Relaxed surfaces of Co2Ni7 (P-31m)

Miller indices refer to the conventional cell with roughly a = 4.3 Å, c = 6.1 Å. A slab's termination, or an adsorbate's site, needn't be the most stable one. Unless it was free, the lattice is the bulk crystal's, which may come from another functional.

A (0001) slab with O added as an adsorbate (12 Co, 42 Ni and 1 O atoms, net moment 50.3 μB), relaxed in RPBE with the first 27 atoms held:
55
Lattice="0 7.5304 0 -6.5215 3.7652 0 0 0 24.2697" pbc="T T F"
Ni -1.444 2.501 5.784
Ni -3.633 3.765 5.784
Ni -5.792 5.029 5.784
Ni -1.444 5.029 5.784
Ni -3.618 6.267 5.784
Ni -5.807 7.53 5.784
Ni -1.459 7.53 5.784
Ni -3.618 8.794 5.784
Ni -5.792 10.032 5.784
Ni 0 0 7.823
Co -2.174 1.255 7.792
Co -4.348 2.51 7.792
Co 0 2.51 7.792
Ni -2.174 3.765 7.823
Co -4.348 5.02 7.792
Co 0 5.02 7.792
Co -2.174 6.275 7.792
Ni -4.348 7.53 7.823
Ni -0.731 1.265 9.848
Ni -2.904 2.5 9.848
Ni -5.06 3.765 9.848
Ni -0.713 3.765 9.848
Ni -2.904 5.031 9.848
Ni -5.078 6.265 9.848
Ni -0.731 6.265 9.848
Ni -2.887 7.53 9.848
Ni -5.078 8.796 9.848
Ni -1.441 2.496 11.919
Ni -3.64 3.765 11.919
Ni -5.791 5.03 11.919
Ni -1.443 5.031 11.913
Ni -3.62 6.264 11.925
Ni -5.808 7.527 11.925
Ni -1.46 7.531 11.92
Ni -3.618 8.795 11.922
Ni -5.792 10.032 11.92
Ni -6.519 3.769 13.947
Ni -2.177 3.76 13.925
Co -0.003 2.497 13.968
Co -4.357 5.011 13.968
Co -2.171 6.279 13.96
Ni -4.356 7.516 13.96
Co -6.52 8.79 13.96
Co -2.17 8.781 13.967
Co -4.354 10.042 13.967
Ni -2.904 2.5 15.948
Ni -0.736 3.799 15.952
Ni -2.864 5.027 15.952
Ni -0.748 6.236 15.964
Ni -2.89 7.532 15.954
Ni -5.075 8.794 15.954
Ni -0.762 1.267 16.072
Ni -5.044 3.739 16.072
Ni -5.063 6.291 16.055
O -5.8 5.014 17.19

A (0001) slab with O added as an adsorbate (12 Co, 42 Ni and 1 O atoms, net moment 50.4 μB), relaxed in RPBE with the first 27 atoms held:
55
Lattice="0 7.5304 0 -6.5215 3.7652 0 0 0 24.2697" pbc="T T F"
Ni -1.444 2.501 5.784
Ni -3.633 3.765 5.784
Ni -5.792 5.029 5.784
Ni -1.444 5.029 5.784
Ni -3.618 6.267 5.784
Ni -5.807 7.53 5.784
Ni -1.459 7.53 5.784
Ni -3.618 8.794 5.784
Ni -5.792 10.032 5.784
Ni 0 0 7.823
Co -2.174 1.255 7.792
Co -4.348 2.51 7.792
Co 0 2.51 7.792
Ni -2.174 3.765 7.823
Co -4.348 5.02 7.792
Co 0 5.02 7.792
Co -2.174 6.275 7.792
Ni -4.348 7.53 7.823
Ni -0.731 1.265 9.848
Ni -2.904 2.5 9.848
Ni -5.06 3.765 9.848
Ni -0.713 3.765 9.848
Ni -2.904 5.031 9.848
Ni -5.078 6.265 9.848
Ni -0.731 6.265 9.848
Ni -2.887 7.53 9.848
Ni -5.078 8.796 9.848
Ni -1.442 2.498 11.913
Ni -3.637 3.765 11.913
Ni -5.79 5.033 11.919
Ni -1.442 5.032 11.913
Ni -3.616 6.263 11.925
Ni -5.811 7.53 11.925
Ni -1.464 7.53 11.919
Ni -3.616 8.797 11.925
Ni -5.79 10.028 11.919
Ni 0 0 13.92
Ni -2.174 3.765 13.917
Ni -4.348 7.53 13.928
Co -2.154 1.254 13.974
Co -4.358 2.526 13.974
Co -0.009 2.493 13.974
Co -4.358 5.004 13.974
Co -0.009 5.038 13.974
Co -2.154 6.276 13.974
Ni -2.899 2.51 15.946
Ni -0.724 3.765 15.946
Ni -2.899 5.02 15.946
Ni -5.059 6.299 15.95
Ni -2.926 7.53 15.95
Ni -5.059 8.762 15.95
Ni -0.749 1.297 16.064
Ni -5.024 3.765 16.064
Ni -0.749 6.233 16.064
O 0 0 17.169

A (0001) slab with O added as an adsorbate (12 Co, 42 Ni and 1 O atoms, net moment 50.5 μB), relaxed in RPBE with the first 27 atoms held:
55
Lattice="0 7.5304 0 -6.5215 3.7652 0 0 0 24.2697" pbc="T T F"
Ni -1.444 2.501 5.784
Ni -3.633 3.765 5.784
Ni -5.792 5.029 5.784
Ni -1.444 5.029 5.784
Ni -3.618 6.267 5.784
Ni -5.807 7.53 5.784
Ni -1.459 7.53 5.784
Ni -3.618 8.794 5.784
Ni -5.792 10.032 5.784
Ni 0 0 7.823
Co -2.174 1.255 7.792
Co -4.348 2.51 7.792
Co 0 2.51 7.792
Ni -2.174 3.765 7.823
Co -4.348 5.02 7.792
Co 0 5.02 7.792
Co -2.174 6.275 7.792
Ni -4.348 7.53 7.823
Ni -0.731 1.265 9.848
Ni -2.904 2.5 9.848
Ni -5.06 3.765 9.848
Ni -0.713 3.765 9.848
Ni -2.904 5.031 9.848
Ni -5.078 6.265 9.848
Ni -0.731 6.265 9.848
Ni -2.887 7.53 9.848
Ni -5.078 8.796 9.848
Ni -1.443 2.503 11.922
Ni -3.635 3.766 11.921
Ni -5.791 5.03 11.921
Ni -1.444 5.032 11.924
Ni -3.618 6.265 11.921
Ni -5.81 7.529 11.924
Ni -1.458 7.528 11.922
Ni -3.62 8.794 11.922
Ni -5.79 10.03 11.924
Co -2.174 1.255 13.935
Ni -0.001 0.012 13.958
Co -4.334 2.505 13.981
Co -0.011 2.501 13.981
Ni -2.184 3.759 13.958
Co -4.348 5.02 13.962
Co 0 5.02 13.964
Co -2.176 6.29 13.981
Ni -4.337 7.525 13.958
Ni -5.051 3.769 15.969
Ni -0.699 3.794 15.962
Ni -2.912 5.037 15.969
Ni -0.713 6.239 15.962
Ni -5.08 6.255 15.969
Ni -5.11 8.793 15.962
Ni -0.692 1.238 16.073
Ni -2.901 2.547 16.073
Ni -2.929 7.51 16.073
O -2.174 1.255 17.198

A (2-1-11) slab (12 Co and 42 Ni atoms, net moment 54.4 μB), relaxed in r2SCAN:
54
Lattice="7.3715 0 0 3.6857 6.4126 0 0 0 24.0701" pbc="T T F"
Ni 2.458 1.428 7.032
Ni 4.913 1.428 7.032
Ni 3.686 3.587 7.041
Ni 6.136 3.569 7.042
Ni 8.607 3.569 7.042
Ni 7.371 5.721 7.022
Ni 7.371 1.439 7.053
Co 4.923 5.715 7.07
Co 9.82 5.715 7.07
Ni 1.239 0.719 9.012
Ni 3.686 0.708 9.032
Ni 6.133 0.719 9.012
Ni 2.444 2.864 9.029
Ni 4.927 2.864 9.029
Ni 7.371 2.873 9.022
Ni 3.686 4.994 9.014
Co 6.143 4.989 9.013
Co 8.599 4.989 9.013
Ni 2.449 0.013 11.024
Ni 4.922 0.013 11.024
Ni 7.371 0.006 11.037
Ni 3.686 2.166 11.02
Ni 6.135 2.159 11.037
Ni 8.608 2.159 11.037
Co 4.916 4.294 11.028
Ni 7.371 4.294 11.034
Co 9.827 4.294 11.028
Ni 2.449 1.457 13.046
Ni 4.922 1.457 13.046
Ni 7.371 1.463 13.033
Ni 3.686 3.588 13.036
Co 6.141 3.588 13.042
Co 8.602 3.588 13.042
Ni 4.922 5.724 13.033
Ni 7.371 5.716 13.05
Ni 9.821 5.724 13.033
Ni 3.686 0.762 15.038
Ni 3.686 5.01 15.048
Ni 6.13 5.018 15.041
Ni 8.613 5.018 15.041
Ni 1.239 0.75 15.058
Ni 6.133 0.75 15.058
Co 2.458 2.893 15.057
Co 4.914 2.893 15.057
Ni 7.371 2.888 15.056
Ni 2.458 0.041 17.038
Ni 4.913 0.041 17.038
Ni 7.371 0.03 17.017
Ni 3.686 2.161 17.048
Co 6.134 2.167 17
Co 8.609 2.167 17
Ni 4.922 4.313 17.029
Ni 7.371 4.295 17.029
Ni 9.821 4.313 17.029

A (0001) slab (4 Co and 14 Ni atoms, net moment 18 μB), relaxed in r2SCAN:
18
Lattice="4.2559 0 0 -2.128 3.6857 0 0 0 24.0889" pbc="T T F"
Ni 2.825 0 7.027
Ni 0.715 1.239 7.027
Ni -1.413 2.447 7.027
Ni 0 0 9.032
Co 2.128 1.229 9.007
Co 0 2.457 9.007
Ni 1.429 0 11.03
Ni -0.714 1.237 11.03
Ni 1.414 2.449 11.03
Ni 2.827 0 13.059
Ni 0.714 1.237 13.059
Ni -1.414 2.449 13.059
Ni 0 0 15.057
Co 2.128 1.229 15.082
Co 0 2.457 15.082
Ni 1.43 0 17.062
Ni -0.715 1.239 17.062
Ni 1.413 2.447 17.062

A (11-22) slab (12 Co and 42 Ni atoms, net moment 53.4 μB), relaxed in r2SCAN:
54
Lattice="7.3715 0 0 0 7.3964 0 0 0 22.7447" pbc="T T F"
Co 2.435 7.392 7.031
Co 4.936 7.392 7.031
Ni 0 2.448 7.08
Ni 2.466 2.442 7.074
Ni 4.905 2.442 7.074
Ni 0 4.942 7.089
Ni 2.459 4.937 7.076
Ni 4.913 4.937 7.076
Ni 0 7.371 7.072
Co 1.223 1.228 8.742
Ni 3.686 1.218 8.745
Co 6.149 1.228 8.742
Ni 1.239 3.677 8.734
Ni 6.132 3.677 8.734
Ni 3.686 6.161 8.732
Ni 3.686 3.691 8.762
Ni 1.239 6.162 8.758
Ni 6.133 6.162 8.758
Ni 0 2.445 10.499
Co 2.458 2.449 10.518
Co 4.914 2.449 10.518
Ni 0 4.914 10.509
Ni 2.45 4.907 10.501
Ni 4.922 4.907 10.501
Ni 0 7.382 10.493
Ni 2.45 7.39 10.505
Ni 4.922 7.39 10.505
Ni 1.236 1.215 12.244
Ni 3.686 1.208 12.236
Ni 6.136 1.215 12.244
Co 1.228 3.673 12.227
Ni 3.686 3.678 12.246
Co 6.144 3.673 12.227
Ni 1.236 6.129 12.24
Ni 6.135 6.129 12.24
Ni 3.686 6.137 12.251
Ni 0 2.431 13.983
Ni 2.446 2.445 14.011
Ni 4.925 2.445 14.011
Ni 0 4.904 14
Co 2.463 4.894 14.003
Co 4.908 4.894 14.003
Ni 0 7.358 14.013
Ni 2.447 7.356 13.987
Ni 4.924 7.356 13.987
Ni 1.227 1.185 15.669
Ni 3.686 1.18 15.656
Ni 6.145 1.185 15.669
Ni 1.219 3.68 15.671
Ni 3.686 3.674 15.665
Ni 6.152 3.68 15.671
Co 1.25 6.126 15.714
Ni 3.686 6.148 15.672
Co 6.121 6.126 15.714

A (3-1-21) slab (16 Co and 56 Ni atoms, net moment 72.4 μB), relaxed in r2SCAN with the first 30 atoms held:
72
Lattice="7.3964 0 0 1.2741 9.4503 0 0 0 24.4323" pbc="T T F"
Ni 1.266 4.325 10.189
Co 3.723 4.329 10.182
Ni 6.18 4.325 10.189
Ni 2.49 2.25 10.627
Co 4.947 2.247 10.635
Ni 7.405 2.25 10.627
Ni 1.241 0.155 11.083
Ni 3.707 0.176 11.092
Ni 6.172 0.165 11.087
Co 1.274 7.534 11.54
Ni 3.732 7.531 11.547
Ni 6.213 7.531 11.547
Co 2.499 5.452 11.992
Ni 4.956 5.455 11.985
Ni 7.438 5.455 11.985
Ni 1.258 3.381 12.449
Ni 3.723 3.37 12.445
Ni 6.188 3.36 12.44
Ni 2.49 1.285 12.905
Co 4.947 1.288 12.897
Ni 7.405 1.285 12.905
Ni 2.507 8.66 13.342
Ni 4.989 8.66 13.342
Co 7.446 8.657 13.35
Ni 1.274 6.575 13.802
Ni 3.74 6.565 13.798
Ni 6.205 6.586 13.807
Co 2.499 4.494 14.255
Ni 4.956 4.49 14.262
Ni 7.438 4.49 14.262
Ni 3.733 9.421 7.114
Ni 6.216 9.435 7.127
Ni 8.665 9.434 7.105
Co 2.507 7.406 7.54
Ni 4.97 7.375 7.509
Ni 7.44 7.365 7.511
Ni 1.274 5.312 7.941
Ni 6.192 5.305 7.939
Co 3.743 5.298 7.986
Ni 2.479 3.238 8.39
Ni 4.964 3.229 8.366
Ni 7.414 3.227 8.374
Ni 1.234 1.167 8.816
Ni 3.714 1.178 8.813
Co 6.175 1.181 8.785
Co 1.28 8.502 9.285
Ni 3.738 8.526 9.274
Ni 6.22 8.526 9.273
Ni 2.497 6.416 9.725
Ni 4.97 6.408 9.732
Ni 7.429 6.429 9.747
Ni 1.268 2.413 14.687
Co 3.731 2.416 14.708
Ni 6.177 2.42 14.691
Ni 4.948 0.318 15.149
Ni 7.41 0.297 15.148
Ni 2.478 0.316 15.166
Ni 2.508 7.636 15.645
Ni 4.984 7.647 15.653
Co 7.446 7.655 15.652
Co 1.257 5.591 16.02
Ni 3.731 5.597 16.05
Ni 6.203 5.594 16.037
Ni 2.477 3.525 16.501
Ni 4.962 3.519 16.489
Ni 7.43 3.525 16.497
Co 3.702 1.446 16.892
Ni 1.249 1.468 16.937
Ni 6.171 1.452 16.934
Ni 3.745 8.845 17.31
Ni 1.283 8.873 17.312
Co 6.215 8.861 17.298

A (10-11) slab (8 Co and 28 Ni atoms, net moment 36 μB), relaxed in r2SCAN:
36
Lattice="4.2559 0 0 2.128 7.0836 0 0 0 25.5609" pbc="T T F"
Ni 3.548 1.092 7.139
Ni 2.86 3.456 7.138
Co 2.138 5.817 7.146
Ni 1.418 0.436 8.003
Ni 4.975 2.809 8.021
Ni 4.269 5.181 8.006
Ni 2.827 2.175 9.122
Co 2.119 4.521 9.116
Ni 5.657 6.884 9.128
Ni 0.702 1.531 10.15
Co 4.262 3.89 10.136
Ni 3.537 6.236 10.16
Ni 2.839 0.886 11.222
Ni 2.129 3.251 11.215
Ni 5.665 5.604 11.205
Ni 0.713 0.261 12.244
Co 4.259 2.613 12.244
Ni 3.554 4.964 12.247
Co 2.124 1.965 13.317
Ni 1.415 4.318 13.317
Ni 4.958 6.698 13.314
Ni 4.255 1.327 14.346
Ni 3.545 3.693 14.339
Ni 2.847 6.058 14.356
Co 2.122 0.689 15.425
Ni 1.426 3.048 15.411
Ni 4.975 5.427 15.4
Co 4.265 0.057 16.445
Ni 3.557 2.403 16.439
Ni 2.855 4.778 16.433
Ni 1.409 1.77 17.539
Ni 4.966 4.143 17.558
Ni 4.243 6.482 17.555
Ni 3.524 1.123 18.423
Ni 2.836 3.486 18.422
Co 2.118 5.845 18.415

A (3-1-21) slab (16 Co and 56 Ni atoms, net moment 72.5 μB), relaxed in r2SCAN:
72
Lattice="7.3964 0 0 1.2741 9.4503 0 0 0 24.4427" pbc="T T F"
Ni 3.74 8.44 7.119
Ni 6.215 8.441 7.128
Co 1.278 8.433 7.16
Ni 2.527 6.409 7.49
Ni 4.966 6.383 7.49
Ni 7.428 6.403 7.513
Ni 1.26 4.338 7.956
Co 3.732 4.346 7.986
Ni 6.197 4.343 7.962
Ni 2.501 2.273 8.38
Co 4.955 2.268 8.419
Ni 7.411 2.268 8.372
Ni 1.246 0.211 8.789
Ni 3.702 0.215 8.797
Ni 6.171 0.217 8.773
Co 1.271 7.538 9.294
Ni 3.73 7.542 9.293
Ni 6.216 7.536 9.283
Co 2.489 5.448 9.735
Ni 4.955 5.447 9.736
Ni 7.439 5.452 9.749
Ni 6.191 3.348 10.175
Ni 1.254 3.376 10.186
Ni 3.708 3.352 10.176
Ni 2.487 1.27 10.642
Co 4.94 1.28 10.63
Ni 7.402 1.272 10.634
Ni 2.51 8.657 11.085
Ni 4.992 8.657 11.08
Co 7.447 8.654 11.08
Ni 3.742 6.562 11.537
Ni 1.27 6.573 11.553
Ni 6.203 6.582 11.553
Co 2.5 4.498 11.995
Ni 4.955 4.487 12.002
Ni 7.437 4.488 12.009
Ni 1.267 2.419 12.441
Co 3.722 2.408 12.447
Ni 6.18 2.417 12.434
Ni 2.479 0.344 12.906
Ni 4.951 0.333 12.89
Ni 7.415 0.324 12.89
Ni 2.504 7.699 13.363
Ni 4.986 7.698 13.357
Co 7.445 7.702 13.363
Co 1.282 5.626 13.812
Ni 3.734 5.635 13.8
Ni 6.216 5.633 13.808
Ni 4.967 3.529 14.257
Ni 2.513 3.554 14.267
Ni 7.427 3.558 14.268
Ni 1.266 1.459 14.707
Co 3.732 1.458 14.708
Ni 6.179 1.453 14.694
Ni 3.766 8.814 15.149
Co 6.224 8.817 15.149
Ni 1.28 8.82 15.159
Ni 2.52 6.691 15.646
Ni 4.975 6.695 15.654
Ni 7.447 6.689 15.669
Co 1.266 4.637 16.023
Ni 3.72 4.632 16.063
Ni 6.207 4.638 16.071
Co 2.489 2.56 16.457
Ni 4.962 2.567 16.487
Ni 7.421 2.562 16.48
Ni 6.19 0.503 16.93
Ni 1.256 0.523 16.953
Ni 3.694 0.496 16.953
Ni 1.281 7.914 17.315
Ni 3.756 7.916 17.324
Co 6.217 7.923 17.283

A (2-1-12) slab (12 Co and 42 Ni atoms, net moment 54.2 μB), relaxed in r2SCAN:
54
Lattice="7.3715 0 0 0 7.3964 0 0 0 23.8898" pbc="T T F"
Ni 0 1.718 7.115
Ni 2.457 1.71 7.115
Ni 4.914 1.71 7.115
Ni 3.686 3.745 7.609
Co 1.236 3.716 7.667
Co 6.136 3.716 7.667
Ni 0 5.769 8.194
Ni 2.451 5.759 8.171
Ni 4.921 5.759 8.171
Ni 1.241 0.411 8.723
Ni 3.686 0.41 8.729
Ni 6.13 0.411 8.723
Ni 0 2.479 9.334
Co 2.463 2.474 9.332
Co 4.908 2.474 9.332
Ni 3.686 4.546 9.917
Ni 1.236 4.561 9.908
Ni 6.135 4.561 9.908
Ni 0 6.643 10.488
Ni 2.447 6.623 10.495
Ni 4.925 6.623 10.495
Co 1.235 1.277 11.078
Ni 3.686 1.275 11.078
Co 6.136 1.277 11.078
Ni 2.45 3.334 11.647
Ni 4.922 3.334 11.647
Ni 0 3.322 11.657
Ni 1.236 5.387 12.243
Ni 3.686 5.398 12.232
Ni 6.135 5.387 12.243
Ni 0 0.049 12.812
Co 2.45 0.046 12.812
Co 4.921 0.046 12.812
Ni 1.239 2.097 13.395
Ni 3.686 2.077 13.401
Ni 6.133 2.097 13.395
Ni 0 4.174 13.973
Ni 2.449 4.159 13.982
Ni 4.922 4.159 13.982
Co 1.222 6.247 14.558
Ni 3.686 6.241 14.556
Co 6.149 6.247 14.558
Ni 0 0.914 15.161
Ni 2.444 0.913 15.167
Ni 4.927 0.913 15.167
Ni 1.235 2.961 15.719
Ni 3.686 2.952 15.696
Ni 6.137 2.961 15.719
Co 2.45 5.004 16.222
Co 4.922 5.004 16.222
Ni 0 4.975 16.28
Ni 1.229 7.01 16.774
Ni 3.686 7.002 16.775
Ni 6.143 7.01 16.774

A (11-20) slab (10 Co and 35 Ni atoms, net moment 45.1 μB), relaxed in r2SCAN:
45
Lattice="6.0492 0 0 0 7.3715 0 0 0 23.9598" pbc="T T F"
Ni 1.97 0 7.12
Ni 1.957 2.455 7.112
Ni 1.957 4.916 7.112
Ni 0.005 3.686 7.736
Co 0.014 1.245 7.803
Co 0.014 6.126 7.803
Ni 4.057 0 8.38
Ni 4.039 2.452 8.391
Ni 4.039 4.919 8.391
Ni 2.032 1.232 9.151
Ni 2.018 3.686 9.172
Ni 2.032 6.14 9.151
Ni 6.031 0 9.862
Co 6.031 2.456 9.862
Co 6.031 4.915 9.862
Ni 4.036 1.24 10.547
Ni 4.037 3.686 10.53
Ni 4.036 6.132 10.547
Ni 2.008 0 11.294
Ni 2.009 2.447 11.276
Ni 2.009 4.925 11.276
Co 0 1.238 11.98
Ni 0 3.686 11.98
Co 0 6.134 11.98
Ni 4.041 0 12.665
Ni 4.04 2.447 12.684
Ni 4.04 4.925 12.684
Ni 2.013 1.24 13.413
Ni 2.012 3.686 13.429
Ni 2.013 6.132 13.413
Ni 0.018 0 14.098
Co 0.018 2.456 14.098
Co 0.018 4.915 14.098
Ni 4.018 1.232 14.808
Ni 4.032 3.686 14.788
Ni 4.018 6.14 14.808
Ni 1.992 0 15.58
Ni 2.011 2.452 15.569
Ni 2.011 4.919 15.569
Co 6.035 1.245 16.157
Ni 6.044 3.686 16.224
Co 6.035 6.126 16.157
Ni 4.079 0 16.84
Ni 4.093 2.455 16.847
Ni 4.093 4.916 16.847

A (10-10) slab (12 Co and 42 Ni atoms, net moment 54.6 μB), relaxed in r2SCAN:
54
Lattice="7.3964 0 0 2.4986 6.9616 0 0 0 25.0772" pbc="T T F"
Ni 4.943 0.005 7.133
Ni 7.395 -0.001 7.113
Ni 4.953 6.956 7.133
Ni 3.714 1.738 8.273
Co 6.167 1.721 8.282
Ni 1.23 1.759 8.261
Co 3.727 5.244 8.289
Ni 6.181 5.223 8.268
Ni 8.665 5.203 8.26
Ni 2.485 3.476 9.418
Co 4.947 3.479 9.409
Ni 7.41 3.484 9.417
Ni 4.937 0.008 9.477
Co 7.396 0.003 9.456
Ni 4.958 6.957 9.476
Ni 1.242 1.736 10.701
Ni 3.705 1.769 10.713
Ni 6.175 1.755 10.702
Ni 3.719 5.207 10.702
Ni 6.19 5.193 10.704
Ni 8.651 5.225 10.693
Co 0 0 11.925
Ni 2.459 0.002 11.934
Ni 2.488 3.481 11.931
Co 4.947 3.483 11.923
Ni 7.405 3.482 11.929
Ni 7.438 6.956 11.933
Ni 1.235 1.74 13.146
Ni 3.715 1.739 13.148
Ni 6.18 5.227 13.145
Ni 8.661 5.219 13.143
Co 6.172 1.739 13.155
Co 3.723 5.221 13.153
Ni 4.93 0.029 14.373
Ni 7.4 0.014 14.376
Ni 2.481 3.485 14.376
Ni 4.945 3.466 14.375
Ni 7.415 3.452 14.365
Ni 4.967 6.958 14.384
Co 3.723 5.218 15.621
Ni 6.183 5.214 15.6
Ni 8.66 5.226 15.601
Ni 1.238 1.745 15.659
Ni 3.709 1.737 15.66
Co 6.173 1.742 15.669
Ni 2.455 0.018 16.817
Ni 2.493 3.463 16.816
Co 4.952 3.5 16.795
Ni 7.405 3.483 16.804
Co 2.495 6.939 16.788
Ni 7.437 6.96 16.809
Ni 6.176 5.216 17.945
Ni 8.665 5.227 17.944
Ni 3.724 5.222 17.964

A (2-1-13) slab (14 Co and 49 Ni atoms, net moment 63.2 μB), relaxed in r2SCAN:
63
Lattice="7.3715 0 0 3.6857 8.7947 0 0 0 24.7568" pbc="T T F"
Ni 2.455 0.745 7.146
Ni 4.917 0.745 7.146
Ni 7.371 0.756 7.154
Ni 3.686 2.648 8.025
Co 1.238 2.612 8.073
Co 6.134 2.612 8.073
Ni 4.926 7.948 8.49
Ni 7.371 7.946 8.487
Ni 9.817 7.948 8.49
Ni 2.455 4.517 8.963
Ni 4.916 4.517 8.963
Ni 7.371 4.519 8.984
Co 2.468 1.04 9.456
Co 4.904 1.04 9.456
Ni 7.371 1.059 9.459
Ni 3.686 6.427 9.908
Ni 6.134 6.413 9.904
Ni 8.609 6.413 9.904
Ni 3.686 2.969 10.433
Ni 6.136 2.987 10.429
Ni 8.607 2.987 10.429
Co 4.922 8.308 10.924
Ni 7.371 8.312 10.934
Co 9.821 8.308 10.924
Ni 2.448 4.89 11.401
Ni 4.924 4.89 11.401
Ni 7.371 4.908 11.399
Ni 2.449 1.429 11.883
Ni 4.922 1.429 11.883
Ni 7.371 1.414 11.893
Ni 3.686 6.777 12.378
Co 6.132 6.777 12.378
Co 8.611 6.777 12.378
Ni 3.686 3.345 12.864
Ni 6.135 3.33 12.874
Ni 8.608 3.33 12.874
Ni 7.371 8.646 13.358
Ni 4.924 8.664 13.356
Ni 9.819 8.664 13.356
Co 2.45 5.246 13.833
Co 4.922 5.246 13.833
Ni 7.371 5.242 13.823
Ni 2.45 1.773 14.328
Ni 4.921 1.773 14.328
Ni 7.371 1.79 14.324
Ni 3.686 7.127 14.849
Ni 6.134 7.141 14.853
Ni 8.609 7.141 14.853
Ni 3.686 3.7 15.297
Co 6.153 3.719 15.301
Co 8.59 3.719 15.301
Ni 1.231 0.242 15.794
Ni 3.686 0.24 15.773
Ni 6.141 0.242 15.794
Ni 2.446 5.606 16.267
Ni 4.926 5.606 16.267
Ni 7.371 5.608 16.27
Co 2.448 2.147 16.684
Co 4.923 2.147 16.684
Ni 7.371 2.111 16.731
Ni 3.686 4.004 17.603
Ni 6.14 4.015 17.611
Ni 8.603 4.015 17.611

A (21-30) slab (16 Co and 56 Ni atoms, net moment 72.7 μB), relaxed in r2SCAN with the first 30 atoms held:
72
Lattice="6.0492 0 0 0 11.2601 0 0 0 25.6229" pbc="T T F"
Ni 2.01 1.884 10.722
Co 0 5.63 10.728
Ni 4.039 9.392 10.731
Co 0 3.217 11.192
Ni 4.039 6.964 11.198
Ni 2.01 10.715 11.189
Ni 4.039 4.556 11.648
Ni 0 0.804 11.657
Ni 2.01 8.313 11.666
Ni 4.039 2.154 12.124
Ni 2.01 5.905 12.115
Co 0 9.652 12.121
Ni 2.01 3.477 12.582
Co 0 7.239 12.585
Ni 4.039 10.985 12.591
Ni 0 4.826 13.05
Ni 4.039 8.577 13.041
Ni 2.01 1.074 13.059
Co 0 2.413 13.514
Ni 4.039 6.175 13.517
Ni 2.01 9.927 13.508
Co 0 0 13.978
Ni 4.039 3.746 13.985
Ni 2.01 7.498 13.975
Ni 4.039 1.339 14.434
Ni 0 8.847 14.443
Ni 2.01 5.096 14.452
Ni 2.01 2.688 14.901
Co 0 6.434 14.907
Ni 4.039 10.197 14.91
Ni 1.987 9.921 7.143
Ni 0.012 0.006 7.564
Ni 1.956 7.524 7.578
Ni 4.032 1.319 8.01
Ni 1.969 5.121 8.028
Co 0.025 8.897 8.016
Ni 2 2.7 8.446
Ni 4.058 10.181 8.393
Co 0.017 6.423 8.486
Ni 4.065 7.771 8.821
Ni 2.019 0.31 8.876
Ni 0.009 4.027 8.864
Co 6.046 1.649 9.296
Ni 4.046 5.376 9.314
Ni 2.047 9.135 9.331
Ni 4.046 2.964 9.756
Ni 2.042 6.698 9.805
Co 6.048 10.46 9.823
Ni 4.048 0.544 10.259
Ni 2.022 4.286 10.279
Ni 6.039 8.047 10.263
Ni 2.005 0.251 15.363
Co 0.015 4.019 15.358
Ni 4.018 7.779 15.375
Ni 0 1.595 15.818
Ni 4.021 5.359 15.811
Ni 1.996 9.093 15.897
Ni 4.013 2.944 16.299
Ni 2.003 6.702 16.322
Co 6.044 10.419 16.351
Co 6.031 8.025 16.718
Ni 4.02 0.493 16.795
Ni 2.002 4.284 16.797
Ni 1.987 1.871 17.248
Ni 6.04 5.629 17.213
Ni 4.031 9.361 17.173
Co 6.027 3.213 17.613
Ni 4.085 6.95 17.607
Ni 2.012 10.757 17.619
Co 6.024 0.838 18.035
Ni 4.093 4.559 18.061
Ni 4.027 2.178 18.487
